Relaxed surfaces of InSbTe2 (R3m)

Miller indices refer to the conventional cell with roughly a = 4.4 Å, c = 24.3 Å. A slab's termination, or an adsorbate's site, needn't be the most stable one. Unless it was free, the lattice is the bulk crystal's, which may come from another functional.

A (11-20) slab with Te2 beyond the crystal's formula (6 In, 6 Sb and 14 Te atoms), relaxed in r2SCAN+rVV10:
26
Lattice="7.4977 0 0 2.4992 8.0656 0 0 0 29.4908" pbc="T T F"
Te 2.395 1.365 7.977
Te 8.625 5.957 9.025
Sb 3.55 3.559 9.292
In 6.679 7.925 9.474
Te 6.039 2.164 9.748
In 2.591 7.895 10.932
Sb 7.483 4.474 11.418
Te 5.126 6.362 11.376
Te 2.487 2.694 11.779
Te 8.763 6.456 13.44
In 3.717 0.182 13.726
Te 6.242 2.822 13.74
Sb 3.763 4.501 13.762
Sb 7.512 4.501 15.729
In 7.466 0.182 15.765
Te 2.493 2.822 15.751
Te 5.014 6.456 16.051
Te 6.236 2.694 17.712
Sb 3.734 4.474 18.073
Te 8.875 6.362 18.115
In 6.34 7.895 18.559
Te 2.29 2.164 19.743
In 2.931 7.925 20.016
Sb 7.298 3.559 20.199
Te 4.876 5.957 20.466
Te 6.144 1.365 21.514

A (11-20) slab with Sb2Te4 beyond the crystal's formula (5 In, 7 Sb and 14 Te atoms), relaxed in r2SCAN+rVV10:
26
Lattice="7.4977 0 0 2.4992 8.0656 0 0 0 27.3264" pbc="T T F"
Te 4.986 5.725 7.025
Sb 7.38 4.221 7.483
Te 2.563 1.985 7.662
In 6.079 7.66 8.943
Te 8.752 6.176 9.094
Sb 3.673 4.059 9.218
Te 6.304 2.524 9.509
In 0.037 0.053 11.416
Te 5.053 6.36 11.439
Sb 7.544 4.357 11.549
Te 2.515 2.585 11.661
In 3.809 0.168 13.663
Te 6.328 2.633 13.663
Sb 3.725 4.351 13.663
Te 8.839 6.251 13.663
Te 2.515 2.585 15.665
Sb 7.544 4.357 15.778
In 0.037 0.053 15.91
Te 5.053 6.36 15.887
Te 6.304 2.524 17.817
Sb 3.673 4.059 18.108
Te 8.752 6.176 18.232
In 6.079 7.66 18.383
Te 2.563 1.985 19.664
Sb 7.38 4.221 19.843
Te 4.986 5.725 20.301

A (0001) slab (1 In, 1 Sb and 2 Te atoms), relaxed in RPBE with the first 2 atoms held:
4
Lattice="4.4738 0 0 -2.2369 3.8744 0 0 0 19.9079" pbc="T T F"
Te 0 0 5.963
Sb 2.237 1.291 7.58
Te 0 2.583 9.608
In 0 0 11.421

A (0001) slab with C added as an adsorbate (1 C, 3 In, 3 Sb and 6 Te atoms), relaxed in RPBE with the first 6 atoms held:
13
Lattice="0 7.7489 0 -6.7107 3.8744 0 0 0 19.9079" pbc="T T F"
In 0 0 6.049
In -2.237 3.874 6.049
In -4.474 7.749 6.049
Te -4.474 2.583 7.903
Te 0 2.583 7.903
Te -2.237 6.457 7.903
Sb -4.555 4.951 9.751
Sb -1.612 1.287 10.016
Sb -0.238 4.951 10.4
C -6.401 4.878 11.083
Te -2.528 3.7 11.624
Te -5.568 6.683 12.08
Te -0.29 7.115 12.427

A (0001) slab with C added as an adsorbate (1 C, 3 In, 3 Sb and 6 Te atoms, net moment 2 μB), relaxed in RPBE with the first 6 atoms held:
13
Lattice="0 7.7489 0 -6.7107 3.8744 0 0 0 19.9079" pbc="T T F"
In 0 0 6.049
In -2.237 3.874 6.049
In -4.474 7.749 6.049
Te -4.474 2.583 7.903
Te 0 2.583 7.903
Te -2.237 6.457 7.903
Sb -0.168 4.988 9.843
Sb -2.471 8.986 9.841
Sb -4.463 5.172 10.202
Te -2.191 3.747 11.564
Te -4.556 7.849 11.563
C -5.683 4.47 11.755
Te -0.694 7.342 11.952

A (0001) slab with C added as an adsorbate (1 C, 3 In, 3 Sb and 6 Te atoms, net moment 1.7 μB), relaxed in RPBE with the first 6 atoms held:
13
Lattice="0 7.7489 0 -6.7107 3.8744 0 0 0 19.9079" pbc="T T F"
In 0 0 6.049
In -2.237 3.874 6.049
In -4.474 7.749 6.049
Te -4.474 2.583 7.903
Te 0 2.583 7.903
Te -2.237 6.457 7.903
Sb -1.919 1.471 9.821
Sb -4.15 5.146 9.977
Sb -6.564 9.321 9.98
Te -4.714 7.606 11.642
Te -1.71 3.764 11.727
Te -6.538 4.378 11.723
C -6.504 6.57 12.229

A (0001) slab with C added as an adsorbate (1 C, 3 In, 3 Sb and 6 Te atoms), relaxed in RPBE with the first 6 atoms held:
13
Lattice="0 7.7489 0 -6.7107 3.8744 0 0 0 19.9079" pbc="T T F"
In 0 0 6.049
In -2.237 3.874 6.049
In -4.474 7.749 6.049
Te -4.474 2.583 7.903
Te 0 2.583 7.903
Te -2.237 6.457 7.903
C -6.671 6.487 10.025
Sb -4.836 5.44 10.822
Sb -6.662 8.601 10.819
Sb -1.776 1.565 10.867
Te -2.118 3.893 12.538
Te -6.642 3.976 12.537
Te -4.505 7.739 12.536

A (0001) slab (3 In, 3 Sb and 6 Te atoms), relaxed in RPBE with the first 6 atoms held:
12
Lattice="0 7.7489 0 -6.7107 3.8744 0 0 0 19.9079" pbc="T T F"
Te 0 0 5.963
Te -2.237 3.874 5.963
Te -4.474 7.749 5.963
Sb -2.237 1.291 7.58
Sb -4.474 5.166 7.58
Sb 0 5.166 7.58
Te -0.001 2.583 9.587
Te -2.236 6.457 9.591
Te -4.474 10.329 9.587
In -6.708 3.876 11.461
In -2.237 3.873 11.46
In -4.476 7.75 11.461

A (0001) slab with O added as an adsorbate (3 In, 1 O, 3 Sb and 6 Te atoms), relaxed in RPBE with the first 6 atoms held:
13
Lattice="0 7.7489 0 -6.7107 3.8744 0 0 0 19.9079" pbc="T T F"
In 0 0 6.049
In -2.237 3.874 6.049
In -4.474 7.749 6.049
Te -4.474 2.583 7.903
Te 0 2.583 7.903
Te -2.237 6.457 7.903
Sb -0.062 5.1 9.856
Sb -2.325 9.02 9.856
Sb -4.43 5.192 10.099
Te -2.156 3.868 11.54
Te -4.439 7.823 11.54
O -5.565 4.538 11.707
Te -0.569 7.42 11.795

A (0001) slab with O added as an adsorbate (3 In, 1 O, 3 Sb and 6 Te atoms), relaxed in RPBE with the first 6 atoms held:
13
Lattice="0 7.7489 0 -6.7107 3.8744 0 0 0 19.9079" pbc="T T F"
Te 0 0 5.963
Te -2.237 3.874 5.963
Te -4.474 7.749 5.963
Sb -2.237 1.291 7.58
Sb -4.474 5.166 7.58
Sb 0 5.166 7.58
Te -2.196 6.482 9.528
Te -4.482 10.276 9.538
Te -0.067 2.627 9.594
O -5.781 5.906 11.268
In -2.325 3.918 11.382
In -6.431 3.744 11.81
In -4.222 7.544 11.814

A (0001) slab with CO added as an adsorbate (1 C, 3 In, 1 O, 3 Sb and 6 Te atoms), relaxed in RPBE with the first 6 atoms held:
14
Lattice="0 7.7489 0 -6.7107 3.8744 0 0 0 19.9079" pbc="T T F"
Te 0 0 5.963
Te -2.237 3.874 5.963
Te -4.474 7.749 5.963
Sb -2.237 1.291 7.58
Sb -4.474 5.166 7.58
Sb 0 5.166 7.58
Te -4.472 2.582 9.588
Te -0.001 2.583 9.589
Te -2.237 6.458 9.589
In -6.71 3.874 11.459
In -2.237 3.875 11.463
In -4.474 7.749 11.462
C -0.172 0.225 16.12
O -5.957 3.636 16.597

A (0001) slab with H added as an adsorbate (1 H, 3 In, 3 Sb and 6 Te atoms), relaxed in RPBE with the first 6 atoms held:
13
Lattice="0 7.7489 0 -6.7107 3.8744 0 0 0 19.9079" pbc="T T F"
In 0 0 6.049
In -2.237 3.874 6.049
In -4.474 7.749 6.049
Te -4.474 2.583 7.903
Te 0 2.583 7.903
Te -2.237 6.457 7.903
Sb -2.236 1.298 9.785
Sb -6.705 9.038 9.785
Sb -4.472 5.167 11.207
Te -0.379 7.53 11.648
Te -1.854 3.652 11.651
Te -4.475 8.192 11.651
H -4.465 5.171 12.942

A (0001) slab with H added as an adsorbate (1 H, 3 In, 3 Sb and 6 Te atoms, net moment 1 μB), relaxed in RPBE with the first 6 atoms held:
13
Lattice="0 7.7489 0 -6.7107 3.8744 0 0 0 19.9079" pbc="T T F"
In 0 0 6.049
In -2.237 3.874 6.049
In -4.474 7.749 6.049
Te -4.474 2.583 7.903
Te 0 2.583 7.903
Te -2.237 6.457 7.903
Sb -4.35 5.144 9.9
Sb -6.631 8.941 9.901
Sb -2.275 9.059 9.934
Te -2.178 3.848 11.512
Te -4.423 7.708 11.513
Te -6.367 3.677 11.792
H -5.041 2.916 12.563

A (0001) slab with H added as an adsorbate (1 H, 3 In, 3 Sb and 6 Te atoms, net moment 1 μB), relaxed in RPBE with the first 6 atoms held:
13
Lattice="0 7.7489 0 -6.7107 3.8744 0 0 0 19.9079" pbc="T T F"
Te 0 0 5.963
Te -2.237 3.874 5.963
Te -4.474 7.749 5.963
Sb -2.237 1.291 7.58
Sb -4.474 5.166 7.58
Sb 0 5.166 7.58
Te -4.458 2.579 9.552
Te -6.706 6.473 9.552
Te -2.283 6.431 9.689
H -1.01 7.166 10.913
In -2.293 3.799 11.516
In -4.567 7.738 11.516
In -6.032 4.266 11.709

A (0001) slab with H added as an adsorbate (1 H, 3 In, 3 Sb and 6 Te atoms, net moment 1 μB), relaxed in RPBE with the first 6 atoms held:
13
Lattice="0 7.7489 0 -6.7107 3.8744 0 0 0 19.9079" pbc="T T F"
Te 0 0 5.963
Te -2.237 3.874 5.963
Te -4.474 7.749 5.963
Sb -2.237 1.291 7.58
Sb -4.474 5.166 7.58
Sb 0 5.166 7.58
H -4.475 3.683 8.758
Te -6.688 6.314 9.558
Te -2.259 6.314 9.559
Te -4.474 9.899 10.07
In -2.141 3.802 11.542
In -0.095 7.677 11.541
In -4.474 7.186 11.669

A (0001) slab with N added as an adsorbate (3 In, 1 N, 3 Sb and 6 Te atoms, net moment 0.8 μB), relaxed in RPBE with the first 6 atoms held:
13
Lattice="0 7.7489 0 -6.7107 3.8744 0 0 0 19.9079" pbc="T T F"
In 0 0 6.049
In -2.237 3.874 6.049
In -4.474 7.749 6.049
Te -4.474 2.583 7.903
Te 0 2.583 7.903
Te -2.237 6.457 7.903
Sb -4.637 5.107 9.86
Sb -2.37 8.928 9.859
Sb -0.032 5.148 10.264
Te -0.027 0.121 11.57
Te -4.383 7.665 11.57
Te -2.812 3.542 11.842
N -1.112 4.526 11.882

A (0001) slab with N added as an adsorbate (3 In, 1 N, 3 Sb and 6 Te atoms, net moment 0.7 μB), relaxed in RPBE with the first 6 atoms held:
13
Lattice="0 7.7489 0 -6.7107 3.8744 0 0 0 19.9079" pbc="T T F"
Te 0 0 5.963
Te -2.237 3.874 5.963
Te -4.474 7.749 5.963
Sb -2.237 1.291 7.58
Sb -4.474 5.166 7.58
Sb 0 5.166 7.58
Te 0 2.585 9.247
Te -4.475 2.598 9.634
Te -2.246 6.455 9.632
N 0 2.586 11.305
In -0.002 0.193 11.714
In -2.074 3.781 11.735
In -4.64 7.664 11.714

A (02-27) slab (7 In, 7 Sb and 14 Te atoms), relaxed in r2SCAN+rVV10 with the first 12 atoms held:
28
Lattice="4.3288 0 0 2.1644 18.3503 0 0 0 24.8478" pbc="T T F"
In 4.329 16.538 10.466
Te 2.164 14.2 10.619
Sb 4.329 11.946 10.818
Te 2.164 9.82 11.087
In 2.164 6.47 12.113
Te 4.329 4.132 12.267
Sb 2.164 1.878 12.466
Te 2.164 18.101 12.735
In 2.164 14.751 13.761
Te 4.329 12.413 13.915
Sb 2.164 10.159 14.114
Te 4.329 8.033 14.382
In 4.329 0.068 7.264
Te 4.329 16.094 7.43
Sb 2.165 13.831 7.723
Te 4.329 11.715 7.858
Te 2.163 5.909 8.975
In 4.328 8.336 8.957
Te 2.163 1.503 9.444
Sb 4.328 3.778 9.371
Te 2.163 2.206 15.451
In 4.328 4.58 15.454
Sb 2.164 18.25 15.589
Te 4.328 16.151 15.719
Te 2.163 10.458 17.113
In 4.327 12.699 17.074
Sb 4.328 8.074 17.227
Te 2.163 6.039 17.378

A (0 1 -1 17) slab (8 In, 8 Sb and 16 Te atoms), relaxed in r2SCAN+rVV10 with the first 12 atoms held:
32
Lattice="4.3288 0 0 2.1644 22.7231 0 0 0 27.5688" pbc="T T F"
Te 4.329 3.202 12.336
Sb 2.164 20.583 12.347
In 4.329 8.579 12.415
Te 2.164 15.292 12.493
In 2.164 5.074 13.746
Sb 4.329 17.078 13.677
Te 4.329 22.421 13.667
Te 4.329 11.787 13.823
Sb 2.164 13.573 15.008
Te 2.164 18.916 14.997
In 4.329 1.569 15.076
Te 2.164 8.282 15.154
Te 4.329 6.542 7.281
Te 2.164 2.994 8.495
Sb 2.164 8.205 8.541
Sb 4.329 4.723 9.57
Te 4.329 10.191 9.77
Te 2.164 22.254 9.896
Sb 2.164 1.316 10.964
Te 2.164 6.7 10.973
In 2.164 11.994 11.078
Te 4.329 18.779 11.295
In 4.329 20.779 16.291
Te 4.329 4.841 16.351
Sb 4.329 10.009 16.442
Te 4.329 15.374 16.468
Sb 2.164 6.524 17.431
In 2.164 17.286 17.644
Te 2.164 11.914 17.714
Te 4.329 8.384 18.968
In 4.329 13.684 19.088
In 2.164 10.159 20.295

A (10-14) slab (10 In, 10 Sb and 20 Te atoms), relaxed in r2SCAN+rVV10 with the first 20 atoms held:
40
Lattice="8.6576 0 0 0 9.4889 0 0 0 30.2728" pbc="T T F"
Te 2.164 8.438 11.487
Te 6.493 8.438 11.487
Te 0 4.696 12.336
Te 4.329 4.696 12.336
In 2.164 1.951 12.567
In 6.493 1.951 12.567
Sb 0 7.493 13.543
Sb 4.329 7.493 13.543
Te 0 0.924 14.674
Te 4.329 0.924 14.674
Te 2.164 6.671 15.523
Te 6.493 6.671 15.523
In 0 3.926 15.754
In 4.329 3.926 15.754
Sb 2.164 9.468 16.73
Sb 6.493 9.468 16.73
Te 2.164 2.899 17.86
Te 6.493 2.899 17.86
Te 0 8.646 18.709
Te 4.329 8.646 18.709
Sb 8.654 3.498 7.699
Te 4.33 6.304 8.316
Te 8.656 6.286 8.271
Te 2.174 2.656 9.28
Te 6.478 2.658 9.289
In 4.327 9.184 9.286
In 0.007 0.059 9.401
Sb 2.249 5.526 10.257
Sb 6.408 5.522 10.262
In 2.155 6.058 18.734
In 6.51 5.885 18.986
Sb 0.107 2 19.906
Sb 4.24 2.019 19.882
Te 0.123 4.862 21.092
Te 4.222 4.872 21.068
Te 2.162 0.84 21.834
In 4.503 8.185 21.795
In 8.479 8.176 21.795
Te 6.494 1.377 22.005
Sb 6.493 4.151 22.618

A (01-15) slab (5 In, 5 Sb and 10 Te atoms), relaxed in r2SCAN+rVV10 with the first 4 atoms held:
20
Lattice="4.3288 0 0 2.1644 10.2026 0 0 0 26.6666" pbc="T T F"
Te 4.329 10.08 13.097
Sb 4.329 2.019 13.176
Te 2.164 4.276 13.343
In 4.329 6.608 13.569
Te 2.164 4.448 7.249
Sb 4.329 6.561 7.448
In 2.164 0.896 7.641
Te 2.164 8.811 7.587
Te 4.329 2.01 10.122
Sb 2.164 4.162 10.166
Te 4.329 6.414 10.338
In 2.164 8.818 10.696
Te 2.164 7.715 16.034
Sb 4.329 10.016 16.219
Te 4.329 1.948 16.299
In 2.164 4.392 16.621
Te 4.329 5.412 18.86
Sb 2.164 7.45 18.88
Te 4.329 9.828 19.201
In 4.329 1.842 19.481

A (01-11) slab (9 In, 9 Sb and 18 Te atoms), relaxed in r2SCAN+rVV10 with the first 13 atoms held:
36
Lattice="4.3288 0 0 -2.1644 24.4856 0 0 0 26.1334" pbc="T T F"
In 0 7.177 11.178
Te 2.164 17.766 11.554
Sb 0 11.325 11.821
Te 2.164 5.027 12.11
In 2.164 23.31 12.413
Te 2.164 9.413 12.789
Sb 0 2.972 13.056
Te 0 21.16 13.344
In 2.164 14.957 13.648
Te 2.164 1.059 14.024
Sb 2.164 19.104 14.29
Te 0 12.807 14.579
In 2.164 6.603 14.883
Te 0 13.743 7.033
In 2.164 8.005 7.67
Sb 2.164 12.121 8.132
Te 0 5.691 8.467
In 0 23.919 8.757
Te 0 9.853 9.268
Sb 2.164 3.737 9.509
In 0 15.545 9.632
Te 2.164 21.815 9.682
Te 0 1.636 10.273
Te 2.164 13.429 10.75
Sb 0 19.787 10.774
Te 0 17.11 14.994
Sb 2.164 10.501 15.467
Te 0 4.304 15.712
Te 0 8.673 16.314
In 0 22.547 16.308
Sb 2.164 2.097 16.657
Te 2.164 20.115 17.103
Te 0 0.16 17.444
In 0 13.635 17.649
Sb 0 17.883 17.702
Te 2.164 15.76 18.214

A (11-20) slab (7 In, 7 Sb and 14 Te atoms), relaxed in r2SCAN+rVV10:
28
Lattice="7.4977 0 0 2.4992 8.0656 0 0 0 27.3264" pbc="T T F"
In 0.168 0.044 7.024
Te 2.539 2.361 7.269
Te 4.957 6.111 7.264
Sb 7.732 4.017 7.4
Sb 3.821 4.303 9.187
Te 6.294 2.415 9.263
Te 8.741 5.991 9.252
In 6.182 8.025 9.333
Te 2.384 2.405 11.531
In 9.961 8.064 11.497
Sb 7.514 4.115 11.576
Te 4.878 6.114 11.56
In 3.625 0.055 13.663
Te 6.183 2.403 13.663
Sb 3.632 4.195 13.663
Te 8.674 6.036 13.663
Te 2.384 2.405 15.795
Sb 7.514 4.115 15.75
Te 4.878 6.114 15.767
In 9.961 8.064 15.829
In 6.182 8.025 17.994
Te 6.294 2.415 18.063
Sb 3.821 4.303 18.14
Te 8.741 5.991 18.074
Sb 7.732 4.017 19.926
Te 2.539 2.361 20.058
Te 4.957 6.111 20.063
In 0.168 0.044 20.303

A (1 2 -3 11) slab (9 In, 9 Sb and 18 Te atoms), relaxed in r2SCAN+rVV10 with the first 14 atoms held:
36
Lattice="10.4296 0 0 4.4916 10.5354 0 0 0 25.0401" pbc="T T F"
Te 10.92 5.127 10.723
Te 6.617 6.072 10.744
Sb 9.162 7.655 11.29
In 3.221 6.63 11.399
Te 11.819 9.19 11.914
Te 7.516 10.135 11.935
Sb 5.569 1.183 12.481
In 10.058 0.159 12.59
Te 8.225 2.718 13.105
Te 3.922 3.664 13.126
Sb 6.467 5.247 13.672
In 10.956 4.222 13.782
Te 9.124 6.782 14.297
Te 4.821 7.727 14.317
Te 8.33 4.354 7.245
Sb 10.681 5.913 7.925
In 5.322 4.808 8.131
Te 3.253 7.506 8.385
Te 9.438 8.388 8.378
In 5.985 8.892 9.124
Sb 12.152 9.804 9.087
Te 10.103 1.043 9.536
Te 5.724 1.969 9.501
Sb 8.281 3.354 9.951
In 2.489 2.406 10.249
In 11.838 8.221 15.018
Sb 7.373 9.43 15.015
Te 1.149 1.322 15.28
Te 5.52 0.325 15.435
Sb 3.477 2.932 15.898
In 8.139 1.955 16.086
Te 12.364 5.274 16.384
Te 6.305 4.482 16.708
Sb 4.82 6.936 17.028
In 8.928 6.178 17.407
Te 7.047 8.637 17.795

A (02-27) slab (14 In, 14 Sb and 28 Te atoms), relaxed in r2SCAN+rVV10 with the first 20 atoms held:
56
Lattice="8.6576 0 0 2.1644 18.3503 0 0 0 25.8743" pbc="T T F"
Sb 4.329 11.946 10.818
Sb 8.658 11.946 10.818
Te 2.164 9.82 11.087
Te 6.493 9.82 11.087
In 2.164 6.47 12.113
In 6.493 6.47 12.113
Te 4.329 4.132 12.267
Te 8.658 4.132 12.267
Sb 2.164 1.878 12.466
Sb 6.493 1.878 12.466
Te 2.164 18.101 12.735
Te 6.493 18.101 12.735
In 2.164 14.751 13.761
In 6.493 14.751 13.761
Te 4.329 12.413 13.915
Te 8.658 12.413 13.915
Sb 2.164 10.159 14.114
Sb 6.493 10.159 14.114
Te 4.329 8.033 14.382
Te 8.658 8.033 14.382
In 0.003 0.002 7.253
Te 4.328 16.035 7.358
Te 8.709 16.079 7.377
Sb 6.472 13.591 7.712
Sb 2.183 14.118 7.693
Te 4.327 11.649 7.903
Te 8.677 11.608 7.918
In 4.335 8.327 8.928
Te 2.153 5.911 9.036
Te 6.486 5.933 8.986
In 8.623 8.489 8.987
Sb 8.624 3.639 9.393
Sb 4.342 3.962 9.377
Te 2.116 1.497 9.613
Te 6.511 1.506 9.565
In 4.391 16.587 10.337
In 8.643 16.582 10.346
Te 2.181 14.234 10.626
Te 6.508 14.159 10.559
In 1.026 5.057 15.135
In 4.355 4.536 15.459
Te 6.342 2.153 15.57
Sb 2.279 18.191 15.602
Sb 6.601 18.213 15.629
Te 2.012 2.161 15.771
Te 4.223 16.109 15.774
Te 8.514 16.054 15.816
Te 7.047 5.532 16.88
In 8.761 12.773 16.993
Te 6.582 10.625 17.103
In 4.295 12.748 17.068
Sb 8.527 7.988 17.246
Sb 4.17 8.252 17.209
Te 2.231 10.366 17.231
Te 2.2 6.215 17.738
In 8.343 2.852 17.936

A (0 2 -2 13) slab (8 In, 8 Sb and 16 Te atoms), relaxed in r2SCAN+rVV10 with the first 12 atoms held:
32
Lattice="4.3288 0 0 2.1644 22.8936 0 0 0 24.9247" pbc="T T F"
Te 2.164 14.746 10.625
Te 4.329 20.533 11.132
In 4.329 17.03 11.151
Sb 2.164 22.647 11.488
Te 2.164 1.97 11.946
In 4.329 4.253 12.472
Te 4.329 7.756 12.453
Sb 2.164 9.87 12.808
Te 4.329 12.086 13.266
In 2.164 14.37 13.792
Te 2.164 17.873 13.774
Sb 4.329 19.987 14.129
Te 4.329 13.154 7.265
Sb 2.164 15.174 7.778
Te 4.329 17.465 8.097
In 2.164 19.664 8.486
Te 4.329 0.409 8.6
Sb 2.164 2.435 9.067
Te 4.329 4.689 9.373
In 2.164 6.863 9.733
Te 2.164 10.376 9.777
Sb 4.329 12.398 10.083
Te 2.164 22.283 14.568
Te 2.164 5.068 14.823
In 2.164 1.588 15.14
Sb 4.329 7.069 15.237
Te 2.164 9.355 15.817
Te 4.329 15.212 16.21
In 4.329 11.492 16.38
Sb 2.164 17.195 16.558
Te 4.329 19.54 17.153
In 2.164 21.652 17.689

A (01-15) slab (10 In, 10 Sb and 20 Te atoms), relaxed in r2SCAN+rVV10 with the first 16 atoms held:
40
Lattice="4.3288 0 0 0 20.4052 0 0 0 29.1582" pbc="T T F"
Te 2.164 9.06 12.625
Te 0 19.263 12.625
Sb 2.164 1 12.704
Sb 0 11.203 12.704
Te 0 3.257 12.871
Te 2.164 13.459 12.871
In 2.164 5.589 13.097
In 0 15.791 13.097
Te 0 6.765 15.589
Te 2.164 16.967 15.589
Sb 2.164 8.907 15.668
Sb 0 19.109 15.668
Te 2.164 0.961 15.835
Te 0 11.163 15.835
In 0 3.293 16.061
In 2.164 13.495 16.061
In 0 19.657 9.429
Te 2.164 1.359 9.618
Te 0 11.256 9.696
Te 0 15.538 9.837
Te 2.164 5.675 9.893
Sb 2.164 13.344 9.913
Sb 0 3.631 9.952
In 0 8.08 10.399
In 2.164 17.599 10.365
Te 0 14.554 18.447
Te 2.164 4.38 18.455
Sb 0 6.712 18.724
Te 2.164 8.799 18.744
Sb 2.164 16.919 18.713
Te 0 19.034 18.743
In 0 11.259 19.125
In 2.164 1.211 19.217
Te 0 2.02 21.249
Sb 2.164 4.31 21.339
Te 2.164 12.249 21.268
Sb 0 14.297 21.303
Te 0 6.439 21.603
Te 2.164 16.692 21.646
In 0 18.966 21.951

A (01-18) slab (7 In, 7 Sb and 14 Te atoms), relaxed in r2SCAN+rVV10 with the first 14 atoms held:
28
Lattice="4.3288 0 0 0 12.845 0 0 0 30.4762" pbc="T T F"
In 0 2.331 11.536
Te 0 5.818 11.878
Sb 2.164 7.884 12.449
Te 0 10.041 13.132
In 2.164 12.258 13.89
Te 2.164 2.9 14.232
Sb 0 4.967 14.803
Te 2.164 7.124 15.486
In 0 9.341 16.244
Te 0 12.828 16.586
Sb 2.164 2.049 17.157
Te 0 4.206 17.84
In 2.164 6.423 18.598
Te 2.164 9.91 18.94
Te 0 11.655 7.276
Sb 2.164 0.78 7.968
Te 0 3.024 8.504
In 2.164 5.135 9.17
Te 2.164 8.663 9.538
Sb 0 10.664 10.015
Te 2.164 0.063 10.753
Sb 0 11.994 19.603
Te 2.164 1.333 20.188
In 0 3.511 20.915
Te 0 7.035 21.128
Sb 2.164 8.957 21.657
Te 0 11.244 22.512
In 2.164 0.494 23.215

A (0 1 -1 14) slab (7 In, 7 Sb and 14 Te atoms), relaxed in r2SCAN+rVV10 with the first 13 atoms held:
28
Lattice="4.3288 0 0 0 19.2644 0 0 0 27.2826" pbc="T T F"
Sb 2.164 2.825 11.368
Te 2.164 16.821 11.879
In 0 10.119 12.265
Te 0 4.75 12.558
Sb 0 18.685 12.937
Te 0 13.417 13.448
In 2.164 6.714 13.834
Te 2.164 1.345 14.127
Sb 2.164 15.281 14.507
Te 2.164 10.012 15.018
In 0 3.31 15.404
Te 0 17.205 15.697
Sb 0 11.876 16.076
Te 0 7.72 7.28
Sb 2.164 9.476 8.416
Te 2.164 4.278 8.76
Te 0 11.543 9.5
Sb 0 6.084 9.691
Te 0 0.966 10.417
In 2.164 13.442 10.635
Te 2.164 8.156 10.953
Te 0 6.686 16.416
In 2.164 19.161 16.852
Te 2.164 13.832 17.311
Sb 2.164 8.44 17.423
In 0 15.75 18.474
Te 0 10.386 18.773
In 2.164 12.214 19.996

A (02-21) slab (7 In, 7 Sb and 14 Te atoms), relaxed in r2SCAN+rVV10 with the first 10 atoms held:
28
Lattice="4.3288 0 0 -2.1644 16.1796 0 0 0 27.7645" pbc="T T F"
In 0 7.627 11.684
Sb 0 11.812 12.008
Te 2.164 5.555 12.776
Te 2.164 9.979 13.119
In 2.164 15.572 13.553
Sb 0 3.577 13.877
Te 0 13.5 14.645
Te 2.164 1.744 14.988
In 2.164 7.338 15.421
Sb 2.164 11.522 15.745
Te 0 13.91 7.032
In 2.164 8.218 8.122
Sb 2.164 12.39 8.28
Te 0 5.974 9.104
Te 0 10.218 9.546
In 0 15.89 9.483
Sb 2.164 4.081 10.277
Te 2.164 13.902 10.786
Te 0 2.116 11.275
Te 0 5.292 16.443
Te 0 9.567 16.516
Sb 2.164 2.847 17.62
In 0 14.732 17.642
Te 0 1.04 18.42
Te 2.164 12.592 18.627
Sb 0 10.361 19.215
In 0 6.114 19.43
Te 2.164 8.283 19.823

A (12-35) slab (16 In, 16 Sb and 32 Te atoms), relaxed in r2SCAN+rVV10 with the first 24 atoms held:
64
Lattice="11.4529 0 0 -1.6361 16.8085 0 0 0 25.2187" pbc="T T F"
Te 4.908 7.004 11.033
Te 4.09 15.408 11.033
Te 9.817 3.256 11.146
Sb 7.363 5.2 11.069
Te 8.999 11.661 11.146
Sb 6.545 13.604 11.069
In 0.818 1.221 11.25
In 0 9.626 11.25
Sb 0 5.598 12.429
Te 8.999 7.402 12.393
Sb -0.818 14.002 12.429
Te 8.181 15.806 12.393
Te 2.454 3.655 12.506
Te 1.636 12.059 12.506
In 4.908 1.62 12.609
In 4.09 10.024 12.609
Sb 4.09 5.996 13.789
Te 1.636 7.8 13.753
Sb 3.272 14.4 13.789
Te 0.818 16.204 13.753
Te 6.545 4.053 13.866
Te 5.726 12.457 13.866
In 8.999 2.018 13.969
In 8.181 10.422 13.969
Te 7.32 14.227 8.226
In 4.153 0.454 8.442
Te 8.129 6.176 8.393
In 3.564 8.703 8.421
Te 1.721 2.33 8.454
Te 1.038 10.54 8.524
Sb 10.459 4.584 8.599
Sb 9.749 12.774 8.566
In 8.879 16.596 9.191
Te 0.006 14.816 9.523
Te 0.824 6.497 9.551
Te 5.745 2.827 9.754
Sb 3.115 4.416 9.776
Te 4.997 11.137 9.808
Sb 2.503 12.622 9.761
In 7.414 8.815 10.04
In 7.828 0.757 10.178
Te 10.648 4.451 15.075
Te 5.734 8.178 15.1
Te 9.862 12.831 15.059
Te 4.945 16.573 15.155
Sb 8.257 6.376 15.285
In 1.549 2.33 15.387
In 0.813 10.607 15.35
Sb 7.435 14.676 15.374
Te 10.698 0.353 16.323
Te 9.784 8.787 16.329
Sb -0.069 15.481 16.418
Sb 0.822 7.154 16.477
Te 3.305 4.979 16.65
Te 2.541 13.369 16.656
In 5.846 3.046 16.788
In 5.059 11.387 16.802
Sb 4.988 7.083 17.626
Te 2.378 9.191 17.564
Sb 3.855 15.693 17.616
Te 3.217 0.629 17.709
Te 7.409 5.492 17.927
Te 6.911 13.642 17.978
In 9.546 12.123 18.078

A (12-32) slab (8 In, 8 Sb and 16 Te atoms), relaxed in r2SCAN+rVV10 with the first 12 atoms held:
32
Lattice="9.4889 0 0 -3.5645 9.8016 0 0 0 24.9459" pbc="T T F"
Sb -1.569 4.772 10.473
Te 1.228 5.949 10.739
In 5.948 8.831 11.392
Te 3.025 0.083 11.63
Sb 5.945 1.186 11.88
Te -0.747 2.363 12.147
In 3.974 5.245 12.799
Te 6.975 6.299 13.038
Sb 0.406 7.402 13.287
Te 3.203 8.579 13.554
In 1.999 1.66 14.207
Te 5 2.713 14.445
In 9.418 0.069 7.107
Te 2.814 1.049 7.454
Sb 6.149 2.164 7.889
Te -0.751 3.269 7.987
In 3.768 6.247 8.567
Te 6.771 7.264 8.775
Sb -0.059 8.618 9.013
Te 3.059 9.556 9.305
In 1.78 2.641 9.972
Te 5.014 3.651 10.125
Sb 7.855 3.74 14.902
Te 1.293 4.979 14.933
In 6.248 7.665 15.752
Te -0.31 8.852 15.982
Sb 6.343 0.123 16.058
Te 8.977 1.284 16.182
In 4.187 4.332 17.124
Te 7.091 5.154 17.312
Sb 0.719 6.534 17.251
Te 3.473 7.484 17.463
